Relaxed structures from a DFT study of these cases:
- Cu on Ga's site with added H near the interface of amorphous Al2O3 on amorphous InGaZnO4
- Cu on Ga's site near the interface of amorphous Al2O3 on amorphous InGaZnO4

They can include metastable forms and reference structures, such as a clean host or a free molecule. Learned potentials proposed many of the starting structures, and made any amorphous part.

A periodic cell (Al52CuGa19HIn20O158Zn20, charge +1), relaxed in r2SCAN:
271
Lattice="11 0 0 0 11 0 0 0 25.6374" pbc="T T T"
O 7.572 9.486 0.219
O 0.27 9.915 0.233
Ga 8.299 3.753 0.313
In 2.571 3.951 0.502
Zn 6.943 0.257 0.684
Zn 3.54 0.547 0.672
O 5.7 7.192 0.657
In 9.407 9.088 1.048
Ga 5.691 5.305 1.072
O 8.967 5.33 1.097
In 3.572 7.517 1.081
O 1.385 7.722 1.135
O 5.841 3.23 1.173
In 10.948 6.14 1.164
O 3.837 5.388 1.326
O 9.082 2.663 1.611
Zn 10.989 2.891 1.639
O 3.333 9.831 1.608
O 0.402 0.964 1.739
O 3.079 2.201 1.654
Zn 1.455 9.649 1.835
O 0.93 4.472 2.184
O 5.826 0.296 2.362
O 9.641 7.545 2.531
O 8.785 10.602 2.463
Ga 5.788 2.128 2.576
O 6.389 5.56 2.862
Zn 8.445 5.815 2.952
Ga 10.358 0.306 3.088
O 4.289 7.709 3.088
Ga 2.836 2.03 3.451
Zn 8.856 2.883 3.509
O 0.395 9.734 3.497
In 4.259 9.892 3.5
O 1.044 6.711 3.715
O 7.15 2.118 3.832
O 4.589 2.697 3.901
Zn 4.971 4.709 3.959
Ga 1.325 4.872 3.984
Ga 10.733 7.983 3.965
In 7.366 10.934 4.123
O 2.913 0.383 4.219
O 9.369 4.557 4.258
Zn 2.866 7.119 4.261
In 6.031 7.332 4.275
O 1.617 3.012 4.368
O 10.099 1.469 4.493
O 6.016 9.398 4.472
O 3.197 5.19 4.587
O 7.925 6.894 4.987
Zn 1.576 10.194 5.043
O 2.93 8.836 5.119
Ga 5.734 2.454 5.494
O 6.168 4.269 5.53
O 8.75 10.079 5.48
Zn 0.135 2.949 5.67
O 10.645 8.135 5.767
O 6.595 0.922 5.947
O 0.853 4.921 5.931
In 8.297 4.995 5.961
O 5.039 6.832 6.1
In 2.797 4.09 6.423
In 9.761 0.55 6.491
O 4.174 2.401 6.623
In 8.653 8.241 6.556
Zn 0.282 6.56 6.747
O 0.82 10.762 6.745
In 3.856 8.299 6.91
O 9.742 2.635 7.044
Zn 2.775 0.953 7.051
O 1.526 2.539 7.188
Zn 5.668 5.389 7.305
O 4.152 10.411 7.282
O 9.389 6.321 7.392
O 1.721 7.706 7.639
In 6.369 10.827 7.653
O 7.438 4.412 7.784
O 7.031 8.819 7.755
Ga 0.81 9.324 7.926
O 4.009 4.552 8.121
O 8.439 0.423 8.162
In 8.086 2.553 8.534
Ga 4.42 2.697 8.585
O 6.077 1.858 8.684
O 10.119 9.091 8.665
In 0.23 3.06 8.778
Zn 8.522 5.522 9.02
O 4.173 8.319 9.007
O 3.34 1.157 9.101
O 5.931 6.119 9.195
Ga 3.882 10.223 9.18
O 1.965 9.783 9.385
O 10.946 1.143 9.554
Zn 2.244 7.655 9.62
In 6.29 8.137 9.588
O 9.437 3.826 9.662
O 5.699 10.339 9.813
O 1.673 3.912 10.011
In 9.373 10.937 10.02
Zn 1.662 0.579 10.081
Ga 4.563 5.294 10.097
O 8.298 7.094 10.21
Ga 9.967 7.932 10.152
O 4.516 3.43 10.402
O 0.468 6.952 10.395
Zn 6.125 1.207 10.571
O 8.067 1.509 10.603
O 3.166 6.407 10.773
Ga 2.868 3.048 11.22
O 9.748 9.375 11.347
In 1.115 5.317 11.562
O 2.195 1.423 11.695
In 9.182 2.857 11.738
Cu 4.408 7.503 11.767
O 3.485 9.202 11.84
O 5.408 5.966 11.886
Zn 7.572 6.333 11.95
O 5.962 8.426 12.058
O 5.242 1.165 12.253
O 10.918 3.735 12.298
O 8.098 4.57 12.377
Zn 5.046 10.275 12.465
O 2.813 4.293 12.553
O 10.131 1.054 12.748
Ga 0.95 1.249 13.028
Ga 9.807 8.961 13.154
Zn 4.432 4.86 13.323
O 8.341 7.74 13.256
Ga 2.281 9.067 13.275
H 2.627 6.442 13.406
O 3.175 7.234 13.511
O 0.548 8.263 13.458
Ga 5.964 2.018 13.678
O 0.692 5.643 13.685
O 7.816 2.2 13.75
O 1.601 10.729 13.848
Ga 6.738 8.402 13.865
O 5.892 3.835 13.971
Al 7.773 4.085 14.043
Al 0.099 4.02 14.091
O 6.294 10.168 14.096
O 1 2.504 14.319
Al 0.617 7.001 14.74
O 9.516 9.931 14.665
In 9.325 1.056 14.782
O 9.45 3.846 14.837
O 7.454 5.592 15.027
O 3.166 9.188 15.016
O 5.699 7.586 15.242
O 4.121 5.677 15.322
O 5.342 1.445 15.363
Al 3.663 7.488 15.391
Al 2.009 10.415 15.603
O 10.197 7.239 15.706
Al 6.203 10.925 15.691
O 3.082 3.384 15.829
Al 5.819 5.671 15.825
O 1.985 6.782 15.795
Al 1.419 2.503 16.067
O 0.685 4.263 16.059
Al 2.466 5.03 16.089
Al 8.615 6.494 16.075
O 7.841 0.311 16.229
Al 9.832 8.992 16.187
O 2.264 0.979 16.279
O 8.141 8.254 16.321
O 0.541 9.633 16.321
O 10.539 1.874 16.449
Al 4.604 2.743 16.404
Al 9.815 3.57 16.659
O 5.752 4.085 16.758
O 5.527 9.743 16.798
Al 6.494 8.205 16.949
O 8.078 2.8 17.239
O 8.919 5.132 17.196
O 3.968 7.658 17.31
O 6.652 6.376 17.363
Al 7.277 4.308 17.63
O 2.763 10.154 17.663
Al 7.902 1.148 17.782
O 4.309 1.918 17.918
O 2.536 5.195 17.861
Al 4.213 9.304 17.88
O 1.547 2.567 18.041
Al 1.026 9.586 18.034
Al 2.65 1.046 18.127
Al 2.723 6.865 18.342
O 10.149 9.096 18.413
O 10.329 3.506 18.485
O 6.489 0.522 18.645
Al 10.895 1.781 18.632
Al 1.16 4.293 18.638
O 1.37 7.959 18.558
O 9.334 0.805 18.745
O 6.735 8.487 18.718
O 0.881 0.189 18.802
O 0.124 5.744 18.857
Al 9.462 5.044 19.197
Al 7.202 6.772 19.156
Al 10.698 7.431 19.238
O 7.466 4.743 19.334
O 8.946 6.841 19.302
Al 5.123 1.508 19.471
O 4.555 9.339 19.649
Al 9.481 10.278 19.616
Al 6.385 9.96 19.803
O 3.341 0.881 19.875
O 3.448 6.739 19.952
O 1.866 4.237 20.344
O 0.453 1.902 20.427
O 5.943 6.382 20.353
O 5.99 2.799 20.45
O 8.006 10.158 20.5
Al 0.984 0.185 20.696
Al 6.148 4.618 20.797
Al 4.842 7.756 20.758
O 2.081 9.752 20.841
O 5.571 0.35 20.879
O 9.77 4.715 20.927
O 0.11 7.48 20.968
O 10.465 10.325 21.037
Al 3.763 10.476 20.953
Al 2.942 5.467 21.062
Al 1.284 2.989 21.476
O 6.206 8.776 21.459
O 4.371 4.567 21.637
Al 6.599 1.66 21.824
Al 0.049 5.79 21.799
Al 1.665 8.17 21.764
O 3.612 8.235 22.016
Al 7.594 9.616 22.137
O 8.267 2.342 22.249
O 1.812 6.277 22.153
O 7.19 4.854 22.301
Al 8.879 4.198 22.386
O 0.993 0.463 22.511
O 2.682 2.454 22.499
O 0.413 3.964 22.632
Al 10.608 10.234 22.848
O 3.866 10.935 22.76
Al 4.134 3.366 22.922
O 6.985 0.102 23.005
O 9.066 9.079 22.983
O 5.606 2.399 23.128
O 9.781 5.946 23.076
Al 2.458 0.849 23.301
O 0.766 8.852 23.265
O 5.027 6.435 23.605
Al 4.144 7.905 23.643
Al 6.583 5.759 23.71
Al 5.348 10.831 23.748
Al 9.278 7.464 23.762
Al 8.707 1.727 23.872
O 10.001 0.532 24.173
O 9.31 3.548 24.209
O 7.58 7.169 24.194
Al 0.098 3.934 24.332
O 5.358 9.124 24.251
O 4.053 3.475 24.689
O 2.827 8.051 24.772
O 2.138 0.531 24.961
Al 5.712 2.647 25.023
Al 1.041 8.396 25.009
O 6.694 4.609 25.098
O 5.195 0.812 25.236
O 7.502 1.954 25.182
O 0.995 5.15 25.212
O 10.267 7.662 25.227
Al 6.558 8.225 25.203
O 0.581 2.577 25.346
Al 0.433 0.744 25.499

A periodic cell (Al52CuGa19HIn20O158Zn20, charge +2, net moment 1 μB), relaxed in r2SCAN:
271
Lattice="11 0 0 0 11 0 0 0 25.6374" pbc="T T T"
Ga 8.276 3.718 0.102
O 7.598 9.464 0.225
O 0.286 9.898 0.237
In 2.615 3.969 0.505
Zn 6.778 0.108 0.73
Zn 3.517 0.547 0.686
O 5.742 7.191 0.661
Ga 5.715 5.304 1.091
In 3.626 7.545 1.081
O 1.435 7.717 1.12
In 9.432 9.086 1.075
O 5.826 3.214 1.167
O 9.014 5.193 1.156
In 0.029 6.136 1.186
O 3.865 5.408 1.325
Zn 0.091 2.87 1.616
O 9.129 2.996 1.635
O 3.356 9.824 1.621
O 0.266 0.957 1.705
O 3.016 2.196 1.658
Zn 1.484 9.628 1.826
O 0.956 4.463 2.193
O 5.742 0.285 2.36
O 9.677 7.476 2.51
Ga 5.856 2.108 2.575
O 8.819 10.527 2.567
O 6.438 5.554 2.868
Zn 8.464 5.807 3.03
O 4.371 7.726 3.091
Ga 10.396 0.265 3.162
Ga 2.895 2.02 3.472
O 0.44 9.695 3.491
In 4.316 9.905 3.516
Zn 8.926 2.852 3.606
O 1.117 6.705 3.662
O 7.252 2.016 3.763
O 4.655 2.679 3.89
Ga 10.773 7.931 3.946
Zn 5.037 4.705 3.994
Ga 1.376 4.867 3.979
O 2.928 0.367 4.237
O 9.388 4.553 4.289
Zn 2.937 7.114 4.251
In 6.099 7.354 4.298
In 7.487 10.92 4.272
O 1.674 3.01 4.377
O 10.138 1.455 4.53
O 6.086 9.42 4.5
O 3.247 5.188 4.568
O 7.989 6.913 5.013
Zn 1.613 10.11 5.048
O 3.018 8.812 5.136
Ga 5.729 2.426 5.528
O 6.23 4.214 5.528
Zn 0.134 2.909 5.649
O 10.698 8.103 5.73
O 8.841 10.142 5.703
O 0.862 4.914 5.891
O 6.66 0.951 5.999
In 8.311 5.001 5.995
O 5.118 6.797 6.112
In 2.791 4.066 6.379
O 4.137 2.352 6.557
Zn 0.315 6.544 6.724
In 8.755 8.252 6.669
In 9.898 0.521 6.819
O 0.967 10.708 6.787
In 3.981 8.289 6.921
Zn 2.764 0.922 6.971
O 9.713 2.647 7.056
O 1.496 2.539 7.164
O 4.255 10.387 7.27
Zn 5.67 5.378 7.372
O 9.44 6.284 7.401
O 1.82 7.66 7.601
In 6.454 10.832 7.714
O 7.433 4.451 7.821
O 7.031 8.797 7.81
Ga 0.917 9.268 7.984
O 3.997 4.517 8.051
O 8.438 0.412 8.38
In 8.063 2.575 8.543
Ga 4.376 2.708 8.518
O 10.188 8.937 8.508
O 6.042 1.885 8.623
In 0.228 3.118 8.753
O 3.322 1.168 9.012
Zn 8.54 5.548 9.039
O 4.182 8.313 9.059
Ga 3.913 10.254 9.126
O 10.894 1.075 9.258
O 5.917 6.1 9.275
Zn 2.29 7.33 9.471
O 2.019 9.807 9.456
O 9.457 3.863 9.661
In 6.294 8.134 9.652
Zn 1.615 0.689 9.909
O 5.639 10.403 9.924
O 1.668 3.884 10.026
Ga 9.999 7.931 10.083
O 8.309 7.105 10.223
Ga 4.684 5.232 10.298
In 9.384 0.188 10.387
O 4.52 3.364 10.396
O 0.482 6.902 10.356
Zn 5.996 1.429 10.555
O 7.934 1.724 10.638
O 3.149 6.249 10.771
H 2.671 9.498 11.024
Ga 2.854 3.011 11.229
O 9.755 9.354 11.281
O 2.154 1.366 11.608
In 1.161 5.308 11.628
In 9.156 3.005 11.714
O 3.266 9.324 11.793
Cu 4.259 7.428 11.866
O 5.429 5.893 12.001
Zn 7.582 6.371 11.987
O 5.845 8.475 12.05
Zn 5.184 10.319 12.23
O 5.169 1.212 12.258
O 10.995 3.582 12.298
O 10.093 0.959 12.379
O 8.131 4.639 12.45
O 2.778 4.18 12.621
Ga 0.874 1.208 12.907
Ga 9.779 8.972 13.096
O 8.289 7.802 13.238
Zn 4.345 4.867 13.421
O 3.237 7.33 13.441
O 0.497 8.243 13.415
Ga 2.223 9.036 13.36
O 0.415 5.604 13.605
Ga 5.958 2.002 13.683
O 7.828 2.176 13.715
Ga 6.674 8.454 13.829
O 1.515 10.722 13.827
O 5.886 3.815 13.985
Al 0.032 3.953 14.101
Al 7.732 4.083 14.077
O 6.294 10.224 14.069
O 0.705 2.288 14.36
Al 0.561 6.947 14.644
O 9.531 10.006 14.585
In 9.336 1.119 14.804
O 9.389 3.763 14.88
O 7.452 5.609 15.041
O 3.103 9.222 15.068
O 5.701 7.622 15.24
O 4.135 5.692 15.313
Al 3.673 7.511 15.314
O 5.351 1.463 15.379
O 1.984 6.757 15.617
Al 1.935 10.457 15.583
O 10.188 7.262 15.672
Al 6.207 10.942 15.68
O 3.06 3.373 15.754
Al 5.823 5.714 15.837
O 0.69 4.244 15.941
Al 2.458 5.031 16.02
Al 1.378 2.492 16.062
Al 8.611 6.521 16.085
Al 9.823 9.023 16.089
O 7.848 0.327 16.235
O 2.247 0.992 16.281
O 8.154 8.298 16.316
O 0.485 9.69 16.339
Al 4.59 2.768 16.387
O 10.506 1.875 16.557
Al 9.752 3.557 16.703
O 5.729 4.124 16.772
O 5.524 9.766 16.795
Al 6.508 8.248 16.949
O 8.91 5.148 17.2
O 8.043 2.816 17.277
O 3.945 7.671 17.276
O 6.666 6.418 17.366
Al 7.255 4.336 17.644
O 2.743 10.18 17.702
Al 7.89 1.153 17.797
O 2.493 5.223 17.793
O 4.286 1.952 17.907
Al 4.19 9.318 17.856
O 1.543 2.595 18.029
Al 1.003 9.602 18.05
Al 2.636 1.058 18.128
Al 2.732 6.871 18.327
O 10.323 3.532 18.497
O 1.374 7.956 18.517
O 10.176 9.108 18.491
Al 10.876 1.793 18.618
Al 1.167 4.306 18.648
O 6.467 0.537 18.656
O 6.748 8.52 18.724
O 0.869 0.217 18.815
O 9.308 0.823 18.783
O 0.131 5.751 18.893
Al 9.465 5.059 19.224
Al 7.216 6.807 19.158
Al 10.709 7.45 19.243
O 7.457 4.776 19.343
O 8.956 6.851 19.316
Al 5.098 1.527 19.452
O 4.562 9.364 19.643
Al 9.48 10.291 19.636
Al 6.385 9.99 19.805
O 3.363 0.891 19.878
O 3.468 6.74 19.932
O 1.911 4.241 20.329
O 0.457 1.926 20.434
O 5.96 2.849 20.41
O 5.959 6.426 20.366
O 8.002 10.162 20.513
Al 0.962 0.208 20.708
Al 4.844 7.785 20.744
Al 6.15 4.663 20.785
O 2.063 9.769 20.839
O 5.606 0.39 20.917
O 9.767 4.696 20.947
O 0.13 7.494 20.965
Al 3.742 10.473 20.95
Al 2.961 5.482 21.061
O 10.449 10.35 21.063
Al 1.307 3.007 21.468
O 6.189 8.814 21.487
Al 6.571 1.748 21.741
O 4.388 4.587 21.655
Al 0.064 5.797 21.796
Al 1.668 8.174 21.757
O 3.614 8.262 22
O 1.836 6.295 22.144
Al 7.62 9.587 22.131
O 8.237 2.307 22.248
O 7.189 4.838 22.296
Al 8.875 4.153 22.396
O 0.99 0.458 22.533
O 2.696 2.443 22.49
O 0.471 3.998 22.626
Al 10.62 10.208 22.849
O 3.867 10.931 22.76
Al 4.138 3.361 22.912
O 9.078 9.055 22.98
O 7.104 0.102 23.096
O 5.598 2.355 23.121
O 9.832 5.995 23.059
Al 2.458 0.849 23.309
O 0.772 8.835 23.274
O 5.056 6.481 23.602
Al 4.164 7.943 23.625
Al 6.594 5.767 23.689
Al 5.364 10.853 23.715
Al 8.454 1.348 23.76
Al 9.314 7.464 23.773
O 9.942 0.443 24.154
O 9.31 3.69 24.165
O 7.616 7.146 24.205
O 5.399 9.149 24.24
Al 0.093 3.937 24.312
O 4.064 3.464 24.681
O 2.864 8.083 24.771
O 2.123 0.539 24.971
Al 5.694 2.626 25.035
Al 1.071 8.389 25.009
O 6.681 4.622 25.089
O 5.193 0.798 25.23
O 7.516 1.953 25.176
O 1.022 5.117 25.23
Al 6.58 8.209 25.181
O 0.504 2.544 25.309
O 10.276 7.637 25.267
Al 0.388 0.726 25.463

A periodic cell (Al52CuGa19HIn20O158Zn20, charge +2, net moment 1 μB), relaxed in r2SCAN:
271
Lattice="11 0 0 0 11 0 0 0 25.6374" pbc="T T T"
O 7.598 9.471 0.243
Ga 8.301 3.703 0.309
O 0.285 9.903 0.261
In 2.587 3.918 0.521
Zn 6.937 0.237 0.646
Zn 3.564 0.497 0.658
O 5.721 7.172 0.66
Ga 5.717 5.285 1.066
O 9.013 5.27 1.065
In 10.98 6.111 1.144
In 3.593 7.483 1.077
O 1.407 7.696 1.134
In 9.429 9.061 1.079
O 5.887 3.197 1.184
O 3.867 5.351 1.357
O 3.124 2.154 1.636
O 9.064 2.598 1.615
Zn 10.964 2.858 1.639
O 3.381 9.779 1.597
O 0.434 0.946 1.773
Zn 1.503 9.618 1.831
O 0.951 4.412 2.167
O 5.87 0.237 2.345
O 9.675 7.478 2.531
Ga 5.829 2.058 2.561
O 8.858 10.522 2.559
O 6.438 5.513 2.861
Zn 8.493 5.734 2.905
Ga 10.434 0.254 3.139
O 4.364 7.66 3.082
Ga 2.877 1.941 3.42
Zn 8.88 2.766 3.52
O 0.458 9.665 3.498
In 4.355 9.835 3.47
O 1.113 6.645 3.69
O 7.157 2.039 3.868
O 4.625 2.626 3.886
Zn 4.982 4.639 3.889
Ga 10.796 7.907 3.944
Ga 1.349 4.797 3.955
O 2.986 0.3 4.195
O 9.413 4.471 4.188
Zn 2.936 7.048 4.242
In 6.128 7.282 4.248
In 7.479 10.868 4.21
O 1.677 2.923 4.361
O 6.104 9.344 4.47
O 10.116 1.385 4.558
O 3.225 5.109 4.555
O 7.992 6.833 5.036
Zn 1.667 10.09 5.007
O 3.027 8.75 5.128
Ga 5.771 2.324 5.463
O 6.187 4.17 5.496
Zn 0.153 2.808 5.646
O 8.812 10.029 5.64
O 10.74 8.043 5.746
O 0.85 4.795 5.868
In 8.444 4.933 5.92
O 6.71 0.87 6.026
O 5.083 6.707 6.037
In 2.8 3.926 6.315
O 4.195 2.256 6.576
In 8.779 8.158 6.637
In 9.866 0.431 6.7
Zn 0.391 6.455 6.691
O 0.952 10.661 6.729
In 3.955 8.186 6.909
Zn 2.775 0.819 7.025
O 9.77 2.544 7.088
Zn 5.745 5.191 7.098
O 1.541 2.439 7.176
O 4.263 10.285 7.274
O 9.511 6.17 7.357
O 1.852 7.538 7.591
O 7.498 4.33 7.707
In 6.487 10.704 7.698
O 7.048 8.674 7.753
Ga 0.914 9.161 7.841
O 4.027 4.426 8.006
O 8.501 0.322 8.365
O 10.2 8.856 8.436
In 8.076 2.454 8.527
Ga 4.423 2.562 8.524
O 6.077 1.751 8.684
In 0.265 2.984 8.781
O 5.889 5.978 8.817
Zn 8.627 5.438 8.962
O 3.354 1.047 9.066
O 4.183 8.198 9.062
Ga 3.936 10.143 9.134
O 2.016 9.65 9.32
O 0.01 1.009 9.423
O 9.436 3.757 9.645
Zn 2.299 7.464 9.58
In 6.292 7.952 9.553
Ga 4.541 5.209 9.833
O 5.72 10.212 9.853
O 1.661 3.942 9.982
Ga 10.04 7.918 10.03
Zn 1.699 0.413 10.08
O 8.391 7.026 10.106
O 4.504 3.387 10.325
In 9.419 0.158 10.387
O 0.54 6.935 10.392
Zn 6.056 1.106 10.582
O 7.947 1.629 10.665
O 3.258 6.195 10.817
Ga 2.856 3.032 11.144
O 5.813 6.44 11.134
H 3.409 9.037 11.323
O 9.753 9.322 11.252
O 2.111 1.444 11.62
In 1.143 5.309 11.617
In 9.088 2.995 11.73
O 3.175 9.839 11.809
Zn 7.729 6.442 11.915
Cu 4.406 7.098 12.05
O 5.216 1.154 12.296
O 10.902 3.658 12.29
O 8.086 4.681 12.435
O 10.066 0.968 12.499
O 2.719 4.149 12.577
O 5.518 8.423 12.573
Zn 4.966 10.306 12.695
Ga 0.865 1.282 12.937
Ga 9.767 9.02 13.083
O 8.264 7.864 13.205
O 3.153 7.457 13.304
Ga 2.192 9.158 13.302
O 0.483 8.323 13.399
O 0.457 5.661 13.602
Ga 5.997 2.011 13.681
O 7.84 2.259 13.743
O 5.833 3.84 13.908
Zn 3.991 4.358 13.875
O 1.478 10.806 13.885
Ga 6.718 8.468 14.013
Al 10.995 4.034 14.089
Al 7.697 4.162 14.073
O 6.374 10.275 14.193
O 0.761 2.428 14.336
Al 0.558 7.027 14.617
O 9.483 10.006 14.597
In 9.325 1.108 14.781
O 9.368 3.908 14.886
O 7.385 5.677 15.041
O 3.117 9.296 15.02
O 4.087 5.771 15.306
Al 3.624 7.578 15.277
O 5.368 1.517 15.404
O 5.663 7.662 15.361
O 1.951 6.843 15.628
O 10.165 7.304 15.639
Al 1.948 10.505 15.625
O 3.107 3.477 15.68
Al 6.227 0.006 15.789
Al 5.771 5.804 15.883
O 0.695 4.31 15.964
Al 1.321 2.544 16.057
Al 2.388 5.125 16.067
Al 8.606 6.542 16.062
Al 9.8 9.053 16.104
O 7.882 0.375 16.283
O 2.255 1.081 16.269
O 8.111 8.311 16.299
O 0.466 9.729 16.338
Al 4.594 2.805 16.421
O 10.478 1.937 16.493
Al 9.705 3.605 16.701
O 5.705 4.18 16.754
O 5.511 9.808 16.852
Al 6.483 8.27 17.01
O 8.887 5.205 17.205
O 8.012 2.884 17.276
O 3.895 7.715 17.286
O 6.632 6.428 17.425
O 2.709 10.226 17.636
Al 7.224 4.414 17.657
Al 7.896 1.227 17.831
O 2.48 5.267 17.821
O 4.265 2.015 17.932
Al 4.147 9.353 17.867
O 1.52 2.65 18.016
Al 2.614 1.111 18.133
Al 0.968 9.642 18.05
Al 2.706 6.921 18.36
O 10.301 3.569 18.491
O 1.351 8.01 18.549
O 10.144 9.151 18.488
O 6.459 0.592 18.64
Al 10.872 1.845 18.663
Al 1.14 4.354 18.666
O 0.866 0.26 18.806
O 9.316 0.883 18.8
O 6.753 8.543 18.757
O 0.107 5.799 18.873
Al 9.446 5.1 19.233
Al 7.201 6.83 19.212
Al 10.687 7.49 19.274
O 7.46 4.8 19.365
O 8.94 6.89 19.351
Al 5.098 1.567 19.479
O 4.529 9.378 19.636
Al 9.46 10.34 19.652
Al 6.361 10.015 19.817
O 3.323 0.927 19.867
O 3.443 6.765 19.952
O 1.88 4.276 20.344
O 0.459 1.957 20.435
O 5.933 6.427 20.388
O 5.984 2.842 20.454
O 7.98 10.226 20.517
Al 0.972 0.23 20.712
Al 6.143 4.656 20.822
Al 4.828 7.801 20.762
O 2.069 9.791 20.842
O 5.547 0.396 20.876
O 9.781 4.737 20.944
Al 3.748 10.521 20.947
O 0.117 7.51 20.996
Al 2.948 5.504 21.083
O 10.451 10.378 21.063
Al 1.305 3.026 21.487
O 6.185 8.829 21.46
O 4.371 4.596 21.652
Al 6.599 1.688 21.822
Al 0.056 5.814 21.827
Al 1.667 8.203 21.782
O 3.604 8.255 22.025
Al 7.593 9.638 22.143
O 8.273 2.353 22.24
O 1.818 6.304 22.172
O 7.198 4.87 22.314
Al 8.886 4.211 22.399
O 0.993 0.504 22.52
O 2.695 2.476 22.508
O 0.433 3.991 22.643
O 3.863 10.95 22.758
Al 4.143 3.391 22.937
Al 10.61 10.255 22.866
O 6.983 0.121 23.005
O 9.063 9.086 22.982
O 5.614 2.424 23.129
O 9.782 5.955 23.092
Al 2.462 0.869 23.311
O 0.775 8.885 23.28
O 5.032 6.441 23.616
Al 4.151 7.91 23.647
Al 6.589 5.765 23.726
Al 5.348 10.829 23.734
Al 9.28 7.476 23.771
Al 8.717 1.72 23.857
O 10.004 0.522 24.187
O 9.326 3.533 24.204
O 7.586 7.172 24.205
Al 0.114 3.916 24.341
O 5.37 9.128 24.259
O 4.067 3.476 24.706
O 2.836 8.047 24.776
O 2.146 0.516 24.967
Al 5.721 2.643 25.021
Al 1.052 8.395 25.014
O 6.699 4.598 25.103
O 5.205 0.808 25.223
O 7.511 1.945 25.166
O 1.03 5.125 25.211
O 10.281 7.66 25.231
Al 6.568 8.226 25.214
O 0.582 2.555 25.359
Al 0.446 0.727 25.52
